Relaxed surfaces of VCo2Ga4 (R-3m)

Miller indices refer to the conventional cell with roughly a = 4.1 Å, c = 19.6 Å. A slab's termination, or an adsorbate's site, needn't be the most stable one. Unless it was free, the lattice is the bulk crystal's, which may come from another functional.

A (01-15) slab (8 Co, 16 Ga and 4 V atoms), relaxed in RPBE with the first 12 atoms held:
28
Lattice="4.1957 0 0 2.0978 8.8839 0 0 0 24.364" pbc="T T F"
Co 2.098 6.802 10.099
Ga 4.196 5.702 10.691
V 2.098 4.121 10.844
Ga 4.196 2.539 10.997
Co 2.098 1.439 11.589
Ga 2.098 8.679 11.732
Ga 2.098 6.065 12.632
Co 4.196 4.421 12.775
Ga 2.098 3.321 13.366
V 4.196 1.739 13.52
Ga 2.098 0.158 13.673
Co 2.098 7.942 14.265
Ga 2.098 7.782 7.5
Ga 4.196 1.598 7.583
Co 2.098 0.101 7.688
Ga 2.098 4.909 8.095
V 4.196 6.517 8.354
Co 4.196 3.869 8.892
Ga 2.098 2.222 9.029
Ga 4.196 8.465 10.033
Ga 4.196 6.279 14.331
Ga 4.196 3.638 15.335
Co 2.098 1.991 15.472
V 4.196 8.227 16.01
Ga 4.196 0.951 16.269
Co 4.196 5.759 16.676
Ga 2.098 4.263 16.781
Ga 2.098 6.962 16.864

A (01-15) slab (8 Co, 16 Ga and 4 V atoms, net moment 0.2 μB), relaxed in RPBE with the first 19 atoms held:
28
Lattice="4.1957 0 0 2.0978 8.8839 0 0 0 24.364" pbc="T T F"
Ga 4.196 1.598 6.333
Ga 2.098 7.782 6.25
Co 2.098 0.101 6.438
Ga 2.098 4.909 6.845
V 4.196 6.517 7.104
Co 4.196 3.869 7.642
Ga 2.098 2.222 7.779
Co 2.098 6.802 8.849
Ga 4.196 8.465 8.783
Ga 4.196 5.702 9.441
V 2.098 4.121 9.594
Ga 4.196 2.539 9.747
Co 2.098 1.439 10.339
Ga 2.098 8.679 10.482
Ga 2.098 6.065 11.382
Co 4.196 4.421 11.525
Ga 2.098 3.321 12.116
V 4.196 1.739 12.27
Ga 2.098 0.158 12.423
Ga 4.196 6.258 13.103
Co 2.098 7.911 13.168
Ga 4.196 3.632 14.092
Co 2.098 1.994 14.228
V 4.196 8.215 14.767
Ga 4.196 0.964 15.036
Ga 2.098 4.249 15.548
Co 4.196 5.749 15.451
Ga 2.098 6.955 15.685

A (01-15) slab with C added as an adsorbate (1 C, 16 Co, 32 Ga and 8 V atoms, net moment 1.1 μB), relaxed in RPBE with the first 38 atoms held:
57
Lattice="8.3914 0 0 2.0978 8.8839 0 0 0 24.364" pbc="T T F"
Ga 4.196 1.598 6.333
Ga 8.391 1.598 6.333
Ga 2.098 7.782 6.25
Ga 6.294 7.782 6.25
Co 2.098 0.101 6.438
Co 6.294 0.101 6.438
Ga 2.098 4.909 6.845
Ga 6.294 4.909 6.845
V 4.196 6.517 7.104
V 8.391 6.517 7.104
Co 4.196 3.869 7.642
Co 8.391 3.869 7.642
Ga 2.098 2.222 7.779
Ga 6.294 2.222 7.779
Co 2.098 6.802 8.849
Co 6.294 6.802 8.849
Ga 4.196 8.465 8.783
Ga 8.391 8.465 8.783
Ga 4.196 5.702 9.441
Ga 8.391 5.702 9.441
V 2.098 4.121 9.594
V 6.294 4.121 9.594
Ga 4.196 2.539 9.747
Ga 8.391 2.539 9.747
Co 2.098 1.439 10.339
Co 6.294 1.439 10.339
Ga 2.098 8.679 10.482
Ga 6.294 8.679 10.482
Ga 2.098 6.065 11.382
Ga 6.294 6.065 11.382
Co 4.196 4.421 11.525
Co 8.391 4.421 11.525
Ga 2.098 3.321 12.116
Ga 6.294 3.321 12.116
V 4.196 1.739 12.27
V 8.391 1.739 12.27
Ga 2.098 0.158 12.423
Ga 6.294 0.158 12.423
Ga 4.195 6.243 13.105
Ga 8.385 6.27 13.093
Co 2.096 7.916 13.179
Co 6.29 7.929 13.173
Ga 4.206 3.649 14.081
Ga 8.354 3.671 14.072
Co 6.279 2.019 14.265
Co 2.068 2.179 14.316
V 4.192 8.141 14.826
V 8.373 8.194 14.782
Ga 4.208 0.941 15.041
Ga 8.347 0.934 15.042
Ga 2.081 4.366 15.507
Co 4.184 5.709 15.477
Co 8.382 5.758 15.45
C 2.087 0.938 15.613
Ga 6.282 4.258 15.561
Ga 6.296 6.912 15.711
Ga 2.071 6.969 15.747

A (01-15) slab (16 Co, 32 Ga and 8 V atoms, net moment 0.3 μB), relaxed in RPBE with the first 38 atoms held:
56
Lattice="8.3914 0 0 2.0978 8.8839 0 0 0 24.364" pbc="T T F"
Ga 4.196 1.598 6.333
Ga 8.391 1.598 6.333
Ga 2.098 7.782 6.25
Ga 6.294 7.782 6.25
Co 2.098 0.101 6.438
Co 6.294 0.101 6.438
Ga 2.098 4.909 6.845
Ga 6.294 4.909 6.845
V 4.196 6.517 7.104
V 8.391 6.517 7.104
Co 4.196 3.869 7.642
Co 8.391 3.869 7.642
Ga 2.098 2.222 7.779
Ga 6.294 2.222 7.779
Co 2.098 6.802 8.849
Co 6.294 6.802 8.849
Ga 4.196 8.465 8.783
Ga 8.391 8.465 8.783
Ga 4.196 5.702 9.441
Ga 8.391 5.702 9.441
V 2.098 4.121 9.594
V 6.294 4.121 9.594
Ga 4.196 2.539 9.747
Ga 8.391 2.539 9.747
Co 2.098 1.439 10.339
Co 6.294 1.439 10.339
Ga 2.098 8.679 10.482
Ga 6.294 8.679 10.482
Ga 2.098 6.065 11.382
Ga 6.294 6.065 11.382
Co 4.196 4.421 11.525
Co 8.391 4.421 11.525
Ga 2.098 3.321 12.116
Ga 6.294 3.321 12.116
V 4.196 1.739 12.27
V 8.391 1.739 12.27
Ga 2.098 0.158 12.423
Ga 6.294 0.158 12.423
Ga 4.196 6.254 13.104
Ga 8.391 6.254 13.103
Co 2.099 7.911 13.162
Co 6.293 7.911 13.166
Ga 4.192 3.632 14.096
Ga 8.383 3.633 14.095
Co 2.091 2.007 14.231
Co 6.287 1.998 14.226
V 4.187 8.207 14.767
V 8.384 8.207 14.767
Ga 4.187 0.961 15.028
Ga 8.385 0.964 15.027
Ga 2.091 4.247 15.547
Co 4.192 5.752 15.454
Co 8.382 5.754 15.453
Ga 6.287 4.254 15.551
Ga 2.091 6.95 15.688
Ga 6.286 6.957 15.69
